Relaxed crystal structures

CaTi(BO3)2 (R-3), relaxed in HSEsol:
{"group": "R-3", "cell": {"a": 4.777, "c": 15.486}, "sites": [["Ca", "3a", 0, 0, 0], ["Ti", "3b", 0, 0, 0.5], ["B", "6c", 0, 0, 0.2381], ["O", "18f", 0.0263, 0.4071, 0.9068]]}

CaB2O4 (Pbcn), no spin, relaxed in HSE06:
{"group": "Pbcn", "cell": {"a": 11.567, "b": 4.288, "c": 6.299}, "sites": [["Ca", "4c", 0, 0.2788, 0.25], ["B", "8d", 0.1925, 0.8269, 0.1243], ["O", "8d", 0.0865, 0.7269, 0.0874], ["O", "8d", 0.2083, 0.1486, 0.1485]]}
